Relaxed structures from a DFT study of Ir on Si's site in SiC (P63mc)

They can include metastable forms and reference structures, such as a clean host or a free molecule. Learned potentials proposed many of the starting structures, and made any amorphous part.

A periodic cell (C48IrSi47, charge +3, atomic moments summing to 1.4 μB), relaxed in HSE06:
96
Lattice="0 0 10.0772 9.2335 5.3309 0 0 10.6619 0" pbc="T T T"
C 1.593 2.697 1.876
C 4.62 2.669 1.881
C 3.083 5.333 1.882
C 6.151 5.328 1.892
C 1.533 7.995 1.88
C 4.608 7.997 1.883
C 7.635 8.013 1.857
C 3.083 10.652 1.884
C 6.15 10.659 1.88
C 9.228 10.67 1.884
C 7.691 13.319 1.883
C 9.217 15.934 1.857
Ir 0.003 1.779 2.505
Si 4.611 4.439 2.528
Si 1.54 4.507 2.536
Si 3.078 7.111 2.525
Si 6.101 7.084 2.545
Si 1.585 9.742 2.534
Si 4.623 9.767 2.523
Si 7.689 9.829 2.534
Si 3.135 12.406 2.535
Si 6.158 12.436 2.525
Si 9.231 12.447 2.523
Si 7.647 15.069 2.545
C 1.536 4.449 4.414
C 4.614 4.441 4.415
C 3.077 7.106 4.41
C 6.151 7.106 4.424
C 1.545 9.765 4.412
C 4.617 9.771 4.412
C 7.69 9.783 4.412
C 3.082 12.432 4.413
C 6.153 12.44 4.41
C 9.231 12.44 4.412
C 7.691 15.101 4.423
C 9.232 7.106 4.465
Si 4.622 2.668 5.044
Si 3.082 5.335 5.045
Si 1.536 7.982 5.044
Si 4.602 8 5.047
Si 3.082 10.655 5.048
Si 6.141 10.667 5.044
Si 9.229 10.669 5.048
Si 7.689 13.313 5.047
Si 1.591 2.696 5.058
Si 6.146 5.325 5.055
Si 7.646 8.031 5.06
Si 0.005 10.603 5.059
C 1.539 2.665 6.927
C 4.618 2.665 6.926
C -0.001 5.337 6.926
C 3.079 5.332 6.926
C 6.155 5.33 6.931
C 1.542 7.994 6.924
C 4.617 7.994 6.927
C 7.697 7.998 6.93
C 0.004 10.661 6.93
C 3.083 10.657 6.926
C 6.156 10.665 6.925
C 7.693 13.327 6.926
Si -0.001 3.563 7.549
Si 1.546 11.545 7.549
Si 3.087 3.559 7.555
Si 1.538 6.217 7.561
Si 4.614 6.218 7.564
Si 7.687 6.214 7.551
Si 3.074 8.882 7.561
Si 6.142 8.89 7.554
Si 7.69 11.548 7.562
Si 4.614 11.551 7.561
Si 6.153 14.213 7.564
Si 9.231 14.201 7.553
C 0.005 3.562 9.444
C 7.694 6.219 9.445
C 0.002 8.874 9.449
C 6.148 8.891 9.449
C 1.549 11.549 9.444
C 3.087 3.559 9.455
C 6.158 3.555 9.454
C 1.541 6.219 9.451
C 4.62 6.22 9.454
C 3.079 8.884 9.451
C 4.617 11.551 9.451
C 7.694 11.551 9.451
Si 1.548 2.67 10.011
Si 7.694 8.004 10.007
Si 0.006 10.656 10.006
Si 0.003 5.343 10.071
Si 3.082 5.341 10.072
Si 6.153 5.329 10.075
Si 1.547 7.994 10.069
Si 4.614 7.995 10.072
Si 3.09 10.657 10.071
Si 6.158 10.669 10.069
Si 4.627 13.325 10.071
Si 7.692 13.325 10.072

A periodic cell (C48IrSi47, charge -3, atomic moments summing to 1.2 μB), relaxed in HSE06:
96
Lattice="0 0 10.0772 9.2335 5.3309 0 0 10.6619 0" pbc="T T T"
Si 1.514 2.652 0.036
Si 4.613 2.672 0.01
Si 0 5.317 0.005
Si 3.081 5.323 0.01
Si 6.165 5.336 0.003
Si 9.229 5.357 0.022
Si 1.53 7.997 0.007
Si 4.622 8.005 0.008
Si 7.715 7.98 0.019
Si 3.066 10.669 0.005
Si 6.153 10.653 0.007
Si 7.705 13.328 0.008
C 1.695 2.755 1.833
C 7.528 8.082 1.806
C 9.225 15.805 1.809
C -0.001 5.331 1.889
C 6.149 5.327 1.887
C 3.087 5.353 1.894
C 1.546 7.973 1.893
C 4.588 8.001 1.894
C 3.077 10.661 1.889
C 6.139 10.679 1.893
C 4.641 13.325 1.894
C 7.683 13.3 1.894
Si 3.065 1.791 2.517
Si 1.544 4.424 2.517
Si 4.611 4.44 2.507
Si 3.074 7.11 2.51
Si 6.163 7.119 2.505
Ir 9.219 7.101 2.49
Si 1.516 9.777 2.509
Si 4.611 9.774 2.51
Si 7.687 9.75 2.508
Si 6.154 12.434 2.51
Si 9.231 12.434 2.51
Si 7.708 15.104 2.506
C 3.084 1.78 4.419
C 1.545 4.446 4.419
C 4.617 4.442 4.41
C 0 7.105 4.413
C 3.078 7.109 4.411
C 6.153 7.11 4.41
C 1.538 9.77 4.412
C 4.615 9.774 4.412
C 7.689 9.774 4.411
C 6.158 12.44 4.411
C 7.696 15.102 4.411
C 0.012 1.782 4.62
Si 0.004 0.026 5.042
Si 4.617 2.665 5.033
Si -0.001 5.32 5.026
Si 3.078 5.331 5.032
Si 6.165 5.336 5.023
Si 1.54 8.001 5.029
Si 4.621 7.995 5.03
Si 7.72 7.985 5.04
Si 3.07 10.667 5.027
Si 6.159 10.662 5.029
Si 7.697 13.332 5.03
Si 1.525 2.656 5.052
C -0.001 5.328 6.919
C 3.082 5.335 6.923
C 6.154 5.331 6.916
C 1.541 7.987 6.92
C 4.608 7.998 6.92
C 7.67 8.011 6.941
C 0.002 10.634 6.944
C 3.078 10.663 6.92
C 6.15 10.667 6.919
C 4.625 13.33 6.923
C 7.694 13.32 6.921
C 1.568 2.681 6.952
Si 1.536 0.892 7.563
Si 0.001 3.547 7.561
Si 3.092 3.561 7.576
Si 6.162 3.557 7.559
Si 1.54 6.213 7.56
Si 4.62 6.222 7.559
Si 7.699 6.222 7.556
Si 0.002 8.872 7.567
Si 3.072 8.887 7.559
Si 6.144 8.892 7.566
Si 7.695 11.545 7.558
Si 4.615 11.554 7.56
C 0.001 3.563 9.44
C 3.097 3.564 9.442
C 7.683 6.213 9.431
C 0.003 8.864 9.431
C 6.138 8.897 9.429
C 1.547 11.546 9.442
C 1.543 6.216 9.454
C 4.619 6.227 9.453
C 3.074 8.886 9.453
C 7.693 11.547 9.452
C 4.617 11.556 9.454
C 6.164 14.214 9.453

A periodic cell (C48IrSi47, charge +2, atomic moments summing to 0.8 μB), relaxed in HSE06:
96
Lattice="0 0 10.0772 9.2335 5.3309 0 0 10.6619 0" pbc="T T T"
C 1.585 2.696 1.836
C 4.616 2.671 1.874
C 0.002 5.335 1.88
C 3.083 5.33 1.874
C 6.151 5.328 1.879
C 1.543 7.985 1.874
C 4.608 8.003 1.874
C 7.632 8.05 1.86
C 0.013 10.581 1.864
C 3.083 10.663 1.878
C 6.147 10.671 1.873
C 7.696 13.315 1.875
Si 4.612 4.44 2.518
Si 1.546 4.493 2.533
Si 0.003 7.112 2.518
Si 3.081 7.106 2.517
Si 6.107 7.088 2.523
Ir 9.227 7.105 2.498
Si 1.589 9.738 2.529
Si 4.622 9.775 2.517
Si 7.687 9.834 2.531
Si 3.123 12.419 2.531
Si 6.154 12.441 2.517
Si 7.652 15.072 2.524
C 1.54 4.446 4.412
C 4.613 4.441 4.406
C 7.687 4.437 4.407
C 0 7.109 4.408
C 3.077 7.108 4.404
C 6.147 7.103 4.406
C 1.543 9.772 4.412
C 4.617 9.774 4.407
C 7.695 9.777 4.413
C 3.082 12.438 4.411
C 6.155 12.438 4.404
C 0 1.777 4.469
Si 0.002 5.337 5.044
Si 3.083 5.336 5.039
Si 6.145 5.325 5.042
Si 1.538 7.988 5.039
Si 4.605 8.001 5.036
Si 3.084 10.66 5.043
Si 6.148 10.665 5.039
Si 4.624 13.33 5.038
Si 7.692 13.315 5.037
Si 1.578 2.687 5.054
Si 7.643 8.015 5.054
Si 9.225 15.937 5.055
C 0 0.002 6.927
C 1.542 2.667 6.929
C 0.002 5.334 6.923
C 3.079 5.334 6.92
C 6.153 5.329 6.922
C 1.542 7.997 6.922
C 4.618 7.996 6.919
C 7.697 7.995 6.927
C 3.082 10.662 6.923
C 6.157 10.664 6.921
C 4.62 13.326 6.92
C 7.695 13.327 6.92
Si 0.002 3.561 7.544
Si 3.09 3.561 7.544
Si 7.685 6.213 7.546
Si 0 8.873 7.546
Si 6.146 8.89 7.545
Si 1.547 11.548 7.544
Si 1.542 6.22 7.552
Si 4.616 6.221 7.551
Si 3.078 8.886 7.551
Si 7.695 11.549 7.552
Si 4.619 11.552 7.552
Si 6.156 14.214 7.551
C 3.091 3.562 9.438
C 1.54 6.218 9.445
C 4.618 6.221 9.445
C 7.69 6.216 9.443
C 0.001 8.874 9.447
C 3.077 8.887 9.444
C 6.147 8.891 9.445
C 9.232 8.889 9.441
C 1.543 11.546 9.441
C 7.696 11.548 9.445
C 4.616 11.552 9.444
C 6.158 14.215 9.445
Si 1.55 2.671 10.001
Si 7.687 7.998 10.01
Si 9.232 15.986 10.011
Si 0.002 5.338 10.064
Si 3.079 5.336 10.061
Si 6.147 5.326 10.063
Si 1.546 7.992 10.063
Si 4.609 7.995 10.061
Si 3.085 10.66 10.064
Si 6.155 10.67 10.062
Si 4.621 13.325 10.061
Si 7.69 13.321 10.062

A periodic cell (C48IrSi47, charge +1), relaxed in DD-RSH-CAM:
96
Lattice="0 0 10.0772 9.2335 5.3309 0 0 10.6619 0" pbc="T T T"
C 1.605 2.703 1.847
C 7.615 8.042 1.845
C 0 10.574 1.847
C 4.622 2.669 1.877
C 0 5.336 1.88
C 3.084 5.334 1.877
C 6.152 5.328 1.884
C 1.54 7.985 1.876
C 4.604 8 1.877
C 3.082 10.659 1.879
C 6.146 10.67 1.876
C 7.692 13.315 1.878
Si 4.612 4.44 2.518
Si 1.542 4.481 2.527
Si 3.077 7.107 2.517
Si 6.117 7.095 2.525
Ir 9.228 7.108 2.496
Si 1.571 9.747 2.525
Si 4.618 9.77 2.514
Si 7.687 9.815 2.525
Si 3.113 12.422 2.526
Si 6.155 12.439 2.517
Si 9.231 12.442 2.515
Si 7.665 15.078 2.526
C 1.542 4.447 4.411
C 4.616 4.442 4.408
C 0 7.108 4.407
C 3.078 7.107 4.406
C 6.149 7.108 4.411
C 1.542 9.767 4.41
C 4.617 9.773 4.406
C 7.691 9.779 4.41
C 3.084 12.438 4.41
C 6.155 12.439 4.406
C 7.691 15.098 4.411
C 9.232 7.107 4.496
Si 1.566 2.68 5.047
Si 0 5.335 5.037
Si 3.083 5.335 5.036
Si 6.153 5.329 5.037
Si 1.541 7.99 5.035
Si 4.611 7.999 5.035
Si 7.668 8.012 5.047
Si 0.001 10.631 5.047
Si 3.082 10.659 5.037
Si 6.151 10.666 5.035
Si 4.623 13.33 5.036
Si 7.694 13.321 5.035
C 1.543 2.667 6.928
C 0.001 5.333 6.919
C 3.08 5.333 6.92
C 6.155 5.33 6.92
C 1.541 7.994 6.919
C 4.614 7.996 6.92
C 7.692 7.999 6.929
C 0.001 10.657 6.929
C 3.08 10.661 6.919
C 6.155 10.664 6.919
C 4.62 13.327 6.92
C 7.694 13.325 6.92
Si 0.001 3.561 7.544
Si 3.088 3.559 7.546
Si 7.691 6.216 7.544
Si 0.002 8.874 7.545
Si 6.147 8.891 7.545
Si 1.546 11.547 7.544
Si 1.541 6.219 7.551
Si 4.619 6.221 7.551
Si 3.078 8.884 7.551
Si 7.695 11.549 7.551
Si 4.618 11.552 7.551
Si 6.159 14.215 7.551
C 0.001 3.558 9.439
C 3.09 3.561 9.44
C 6.158 3.555 9.447
C 1.54 6.218 9.445
C 4.619 6.221 9.447
C 7.692 6.218 9.439
C 0 8.871 9.438
C 3.077 8.887 9.445
C 6.144 8.892 9.438
C 1.543 11.548 9.439
C 7.696 11.548 9.445
C 4.616 11.552 9.445
Si 1.544 2.668 10.021
Si 7.686 8.001 10.021
Si 0 10.652 10.022
Si 0 5.334 10.067
Si 3.079 5.335 10.066
Si 6.153 5.329 10.069
Si 1.542 7.993 10.065
Si 4.612 7.996 10.067
Si 3.08 10.66 10.067
Si 6.154 10.667 10.065
Si 4.621 13.326 10.066
Si 7.692 13.323 10.067

A periodic cell (C48IrSi47, atomic moments summing to 0.6 μB), relaxed in DD-RSH-CAM:
96
Lattice="0 0 10.0772 9.2335 5.3309 0 0 10.6619 0" pbc="T T T"
Si 3.076 5.33 0.001
Si 4.617 13.322 0.001
C 7.58 8.012 1.812
C 9.193 15.879 1.81
C 1.628 2.715 1.888
C -0.001 5.325 1.887
C 3.076 5.34 1.888
C 6.134 5.314 1.881
C 1.532 7.985 1.882
C 4.593 7.995 1.883
C 3.076 10.659 1.888
C 6.146 10.657 1.883
C 4.627 13.316 1.888
C 7.686 13.301 1.883
Si 4.601 4.431 2.517
Si 1.546 4.459 2.54
Si 3.07 7.108 2.514
Si 6.12 7.088 2.508
Ir 9.216 7.092 2.504
Si 1.54 9.761 2.512
Si 4.611 9.765 2.515
Si 7.687 9.773 2.513
Si 3.099 12.433 2.539
Si 6.155 12.426 2.514
Si 9.226 12.432 2.515
Si 7.663 15.077 2.508
C 4.616 4.439 4.411
C 1.549 4.451 4.427
C 0.003 7.106 4.409
C 3.083 7.109 4.407
C 6.159 7.105 4.403
C 1.542 9.77 4.405
C 4.62 9.772 4.409
C 7.695 9.772 4.406
C 3.094 12.44 4.426
C 6.162 12.438 4.407
C 7.699 15.103 4.403
C 0.044 1.801 4.533
Si 0.003 5.33 5.036
Si 3.086 5.336 5.041
Si 6.158 5.328 5.028
Si 1.544 7.993 5.031
Si 4.621 7.996 5.032
Si 7.698 8.003 5.041
Si 0.011 10.657 5.041
Si 3.083 10.661 5.036
Si 6.158 10.664 5.032
Si 4.629 13.327 5.042
Si 7.699 13.325 5.033
Si 1.572 2.681 5.07
C 0.001 5.328 6.923
C 3.084 5.331 6.928
C 6.155 5.326 6.914
C 1.545 7.991 6.917
C 4.617 7.993 6.918
C 7.691 7.998 6.928
C 0.005 10.652 6.927
C 3.079 10.658 6.923
C 6.155 10.662 6.918
C 4.622 13.327 6.928
C 7.696 13.323 6.919
C 1.56 2.674 6.952
Si 7.693 6.213 7.539
Si 0.005 8.871 7.546
Si 6.149 8.888 7.547
Si 0.006 3.553 7.555
Si 3.093 3.559 7.571
Si 1.542 6.216 7.554
Si 4.621 6.219 7.554
Si 3.08 8.882 7.554
Si 4.618 11.549 7.555
Si 7.696 11.546 7.553
Si 1.545 11.55 7.556
Si 6.161 14.213 7.554
C 4.615 6.218 9.449
C 7.682 6.206 9.425
C 0 8.862 9.428
C 3.076 8.881 9.45
C 6.141 8.889 9.429
C 9.229 8.881 9.449
C 1.538 11.543 9.449
C 7.692 11.543 9.448
C 6.156 14.208 9.45
C 3.085 3.556 9.46
C 1.538 6.213 9.45
C 4.615 11.548 9.451
Si 7.676 7.983 10.031
Si 9.218 15.976 10.03
Si 1.536 2.66 10.067
Si 6.15 5.324 10.069
Si 1.536 7.991 10.069
Si 4.614 7.994 10.071
Si 3.073 10.658 10.075
Si 6.151 10.655 10.07
Si 9.231 10.654 10.075
Si 7.694 13.319 10.071

A periodic cell (C48IrSi47, charge -1, atomic moments summing to 1.2 μB), relaxed in DD-RSH-CAM:
96
Lattice="0 0 10.0772 9.2335 5.3309 0 0 10.6619 0" pbc="T T T"
Si 4.619 2.668 0.001
Si 3.082 5.332 0.003
Si 6.158 5.331 0.001
Si 1.534 7.995 -0.001
Si 4.617 8.001 0.003
Si 3.071 10.663 0.001
Si 9.232 10.658 0.001
Si 7.699 13.324 0.005
C 1.68 2.755 1.836
C 7.576 8.026 1.821
C 9.193 15.871 1.829
C 0.002 5.329 1.89
C 6.144 5.322 1.888
C 3.087 5.358 1.89
C 1.532 7.99 1.888
C 4.596 7.999 1.89
C 3.073 10.666 1.89
C 6.145 10.66 1.887
C 4.64 13.323 1.889
C 7.682 13.305 1.891
Ir 0.01 1.782 2.499
Si 3.093 1.791 2.521
Si 4.609 4.439 2.514
Si 1.558 4.454 2.521
Si 3.072 7.118 2.515
Si 6.141 7.1 2.518
Si 1.53 9.768 2.517
Si 4.607 9.769 2.514
Si 7.687 9.77 2.513
Si 6.157 12.426 2.515
Si 9.224 12.435 2.515
Si 7.679 15.091 2.522
C 3.083 1.78 4.417
C 1.544 4.446 4.418
C 4.615 4.441 4.412
C 3.075 7.109 4.41
C 6.152 7.107 4.414
C 1.533 9.774 4.413
C 4.614 9.772 4.411
C 7.693 9.765 4.41
C 6.155 12.434 4.41
C 9.232 12.436 4.412
C 7.693 15.098 4.418
C 0.011 1.778 4.58
Si 0.001 5.325 5.032
Si 3.079 5.332 5.038
Si 6.158 5.331 5.033
Si 1.538 7.998 5.033
Si 4.616 7.995 5.033
Si 3.075 10.666 5.032
Si 6.157 10.658 5.031
Si 4.619 13.327 5.037
Si 7.693 13.324 5.035
Si 1.543 2.668 5.062
Si 9.229 5.337 5.058
Si 7.701 7.986 5.054
C 0 5.33 6.921
C 3.082 5.336 6.925
C 6.156 5.33 6.922
C 1.542 7.993 6.921
C 4.613 7.996 6.921
C 7.68 8.006 6.946
C 0.003 10.642 6.949
C 3.077 10.662 6.922
C 6.154 10.665 6.919
C 4.624 13.327 6.924
C 7.694 13.323 6.923
C 1.561 2.678 6.952
Si 1.542 0.892 7.562
Si 0.004 3.554 7.56
Si 3.096 3.563 7.564
Si 1.54 6.218 7.556
Si 4.62 6.222 7.558
Si 7.696 6.218 7.555
Si 0.003 8.87 7.561
Si 3.078 8.886 7.556
Si 6.145 8.892 7.557
Si 7.695 11.548 7.556
Si 4.616 11.551 7.556
Si 6.161 14.215 7.559
C 0.003 3.56 9.448
C 3.1 3.567 9.439
C 7.688 6.215 9.441
C 0.002 8.867 9.438
C 6.141 8.894 9.434
C 1.543 0.89 9.452
C 1.542 6.217 9.453
C 4.62 6.225 9.453
C 3.075 8.883 9.452
C 7.691 11.548 9.452
C 4.615 11.553 9.452
C 6.163 14.214 9.454
Si 1.547 2.673 10.075
Si 9.228 5.328 10.062
Si 7.69 7.994 10.056
Si 6.151 10.658 10.075

A periodic cell (C48IrSi47, charge -2, atomic moments summing to 1.8 μB), relaxed in DD-RSH-CAM:
96
Lattice="0 0 10.0772 9.2335 5.3309 0 0 10.6619 0" pbc="T T T"
Si 1.547 2.67 0.004
Si 4.619 2.672 0.009
Si -0.001 5.323 0.004
Si 3.085 5.329 0.009
Si 6.163 5.335 0.006
Si 1.535 7.991 0.009
Si 4.617 8.003 0.009
Si 7.686 8.001 0.002
Si -0.001 10.652 0.003
Si 3.07 10.665 0.004
Si 6.149 10.661 0.009
Si 7.701 13.324 0.008
C 1.69 2.752 1.823
C 7.541 8.082 1.821
C 9.231 15.818 1.822
C 6.154 5.33 1.89
C 3.091 5.351 1.894
C 1.548 7.97 1.894
C 4.59 8.001 1.893
C 3.077 10.66 1.888
C 6.138 10.683 1.894
C 9.232 10.661 1.887
C 4.642 13.329 1.894
C 7.685 13.303 1.893
Si 3.075 1.788 2.51
Si 1.546 4.434 2.51
Si 4.616 4.442 2.512
Si 3.076 7.108 2.513
Si 6.156 7.12 2.51
Ir 9.232 7.108 2.506
Si 1.525 9.767 2.51
Si 4.61 9.775 2.511
Si 7.683 9.764 2.51
Si 6.155 12.438 2.513
Si 9.231 12.433 2.51
Si 7.705 15.099 2.51
C 3.077 1.779 4.412
C 1.541 4.44 4.412
C 4.616 4.441 4.413
C 0 7.106 4.411
C 3.079 7.105 4.411
C 6.152 7.112 4.413
C 1.537 9.766 4.413
C 4.615 9.774 4.412
C 7.688 9.775 4.413
C 6.154 12.44 4.411
C 7.696 15.099 4.413
C 9.231 7.106 4.594
Si 0.001 0.011 5.049
Si 4.613 2.663 5.033
Si 0 5.323 5.027
Si 3.074 5.328 5.033
Si 6.162 5.335 5.026
Si 1.541 7.995 5.032
Si 4.617 7.996 5.03
Si 7.705 7.992 5.05
Si 3.071 10.665 5.027
Si 6.156 10.663 5.032
Si 7.695 13.327 5.03
Si 1.527 2.658 5.053
C 4.623 2.668 6.922
C 3.084 5.334 6.922
C 6.159 5.332 6.92
C 1.542 7.987 6.922
C 4.612 7.997 6.92
C 7.673 8.01 6.948
C 0.001 10.636 6.947
C 3.075 10.66 6.921
C 6.149 10.668 6.922
C 9.232 10.66 6.92
C 7.693 13.322 6.92
C 1.559 2.676 6.951
Si 1.537 0.888 7.562
Si 0 3.551 7.562
Si 3.091 3.561 7.565
Si 1.541 6.212 7.557
Si 4.622 6.222 7.558
Si 7.7 6.222 7.561
Si 0.002 8.868 7.563
Si 3.075 8.885 7.558
Si 6.143 8.895 7.563
Si 7.694 11.547 7.558
Si 4.612 11.554 7.557
Si 6.161 14.218 7.558
C 0.001 3.558 9.448
C 3.101 3.567 9.437
C 7.692 6.218 9.447
C 0.003 8.859 9.434
C 6.135 8.9 9.435
C 1.543 11.548 9.448
C 1.545 6.214 9.452
C 4.622 6.226 9.453
C 3.073 8.883 9.453
C 7.691 11.547 9.452
C 4.615 11.557 9.452
C 6.164 14.216 9.453

A periodic cell (C48IrSi47, charge +3, atomic moments summing to 1.4 μB), relaxed in DD-RSH-CAM:
96
Lattice="0 0 10.0772 9.2335 5.3309 0 0 10.6619 0" pbc="T T T"
Si 6.155 5.33 -0.001
C 1.597 2.701 1.877
C 4.62 2.668 1.882
C 3.083 5.334 1.883
C 6.15 5.328 1.893
C 1.533 7.995 1.881
C 4.608 7.996 1.883
C 7.632 8.014 1.853
C 3.084 10.651 1.885
C 6.151 10.659 1.881
C 9.228 10.672 1.885
C 7.69 13.319 1.883
C 9.215 15.931 1.855
Ir 0.004 1.779 2.504
Si 4.61 4.439 2.529
Si 1.539 4.506 2.535
Si 3.078 7.112 2.525
Si 6.103 7.085 2.546
Si 1.583 9.744 2.533
Si 4.623 9.766 2.522
Si 7.691 9.826 2.533
Si 3.133 12.406 2.534
Si 6.158 12.436 2.525
Si 9.23 12.448 2.523
Si 7.648 15.07 2.546
C 1.536 4.45 4.414
C 4.615 4.441 4.415
C 3.077 7.105 4.41
C 6.15 7.107 4.425
C 1.545 9.763 4.412
C 4.616 9.77 4.412
C 7.688 9.784 4.412
C 3.083 12.432 4.413
C 6.153 12.439 4.41
C 9.23 12.44 4.412
C 7.691 15.1 4.424
C 9.231 7.106 4.471
Si 4.622 2.668 5.044
Si 3.082 5.335 5.044
Si 1.536 7.981 5.043
Si 4.601 7.999 5.046
Si 3.08 10.655 5.047
Si 6.141 10.667 5.043
Si 9.228 10.668 5.047
Si 7.688 13.313 5.046
Si 1.59 2.695 5.055
Si 6.146 5.325 5.054
Si 7.648 8.03 5.057
Si 0.006 10.604 5.057
C 1.54 2.665 6.925
C 4.619 2.666 6.925
C 0 5.337 6.925
C 3.08 5.332 6.925
C 6.156 5.33 6.931
C 1.542 7.993 6.923
C 4.617 7.994 6.926
C 7.696 7.999 6.929
C 0.004 10.66 6.929
C 3.084 10.657 6.925
C 6.155 10.665 6.924
C 7.694 13.327 6.926
Si 9.232 8.893 7.549
Si 1.545 11.545 7.548
Si 3.086 3.559 7.556
Si 1.538 6.216 7.562
Si 4.613 6.218 7.565
Si 7.688 6.215 7.551
Si 3.073 8.881 7.562
Si 6.141 8.89 7.554
Si 7.689 11.547 7.563
Si 4.613 11.551 7.562
Si 6.153 14.213 7.565
Si 9.231 14.2 7.554
C 0.006 3.562 9.442
C 7.696 6.219 9.444
C 0.002 8.874 9.447
C 6.147 8.891 9.448
C 1.55 11.55 9.442
C 3.087 3.559 9.454
C 6.158 3.556 9.454
C 1.541 6.219 9.451
C 4.62 6.219 9.454
C 3.08 8.884 9.451
C 4.618 11.551 9.451
C 7.695 11.552 9.451
Si 1.547 2.669 10.014
Si 7.694 8.005 10.009
Si 0.008 10.656 10.009
Si 0.003 5.343 10.072
Si 3.082 5.34 10.074
Si 1.547 7.995 10.07
Si 4.616 7.995 10.073
Si 3.09 10.657 10.072
Si 6.159 10.669 10.07
Si 4.627 13.325 10.073
Si 7.693 13.326 10.073

A periodic cell (C48IrSi47, charge -3, atomic moments summing to 1.2 μB), relaxed in DD-RSH-CAM:
96
Lattice="0 0 10.0772 9.2335 5.3309 0 0 10.6619 0" pbc="T T T"
Si 1.517 2.653 0.036
Si 4.614 2.673 0.01
Si 0 5.317 0.005
Si 3.083 5.324 0.01
Si 6.165 5.337 0.003
Si 9.229 5.355 0.023
Si 1.531 7.996 0.007
Si 4.622 8.006 0.009
Si 7.713 7.981 0.021
Si 3.066 10.67 0.005
Si 6.152 10.654 0.007
Si 7.706 13.327 0.008
C 1.696 2.756 1.832
C 7.526 8.084 1.806
C 9.225 15.803 1.809
C -0.001 5.328 1.889
C 6.152 5.328 1.887
C 3.088 5.354 1.894
C 1.546 7.971 1.894
C 4.587 8.002 1.894
C 3.075 10.663 1.89
C 6.137 10.68 1.894
C 4.643 13.326 1.894
C 7.684 13.298 1.894
Si 3.067 1.793 2.516
Si 1.546 4.424 2.515
Si 4.612 4.44 2.506
Si 3.074 7.11 2.509
Si 6.16 7.121 2.504
Ir 9.218 7.101 2.489
Si 1.516 9.774 2.508
Si 4.609 9.775 2.509
Si 7.684 9.751 2.507
Si 6.154 12.434 2.509
Si 9.231 12.432 2.51
Si 7.708 15.102 2.505
C 3.082 1.78 4.418
C 1.544 4.444 4.418
C 4.616 4.442 4.409
C 0 7.105 4.412
C 3.079 7.109 4.41
C 6.154 7.11 4.409
C 1.537 9.77 4.411
C 4.614 9.775 4.412
C 7.69 9.773 4.41
C 6.158 12.44 4.41
C 7.697 15.102 4.41
C 0.011 1.782 4.621
Si 0.004 0.025 5.045
Si -0.001 5.319 5.026
Si 3.077 5.33 5.031
Si 6.165 5.336 5.023
Si 1.54 8.001 5.029
Si 4.621 7.995 5.029
Si 7.719 7.985 5.043
Si 3.069 10.667 5.027
Si 6.159 10.662 5.028
Si 4.617 13.326 5.032
Si 7.697 13.332 5.03
Si 1.525 2.656 5.054
C -0.001 5.327 6.919
C 3.082 5.335 6.921
C 6.154 5.332 6.916
C 1.541 7.987 6.919
C 4.609 7.999 6.92
C 7.669 8.011 6.943
C 0.002 10.634 6.946
C 3.077 10.663 6.92
C 6.15 10.667 6.918
C 4.625 13.33 6.922
C 7.694 13.32 6.92
C 1.569 2.682 6.953
Si 1.536 0.892 7.565
Si 0.001 3.546 7.563
Si 3.094 3.561 7.576
Si 6.163 3.557 7.559
Si 1.54 6.213 7.56
Si 4.62 6.222 7.559
Si 7.699 6.222 7.558
Si 0.003 8.871 7.568
Si 3.072 8.887 7.559
Si 6.143 8.893 7.567
Si 7.695 11.545 7.558
Si 4.614 11.554 7.56
C 0.001 3.562 9.442
C 3.099 3.565 9.442
C 7.685 6.214 9.433
C 0.004 8.863 9.431
C 6.138 8.898 9.43
C 1.547 11.547 9.444
C 1.544 6.215 9.454
C 4.621 6.228 9.453
C 3.074 8.886 9.453
C 7.694 11.546 9.452
C 4.616 11.557 9.454
C 6.166 14.215 9.453
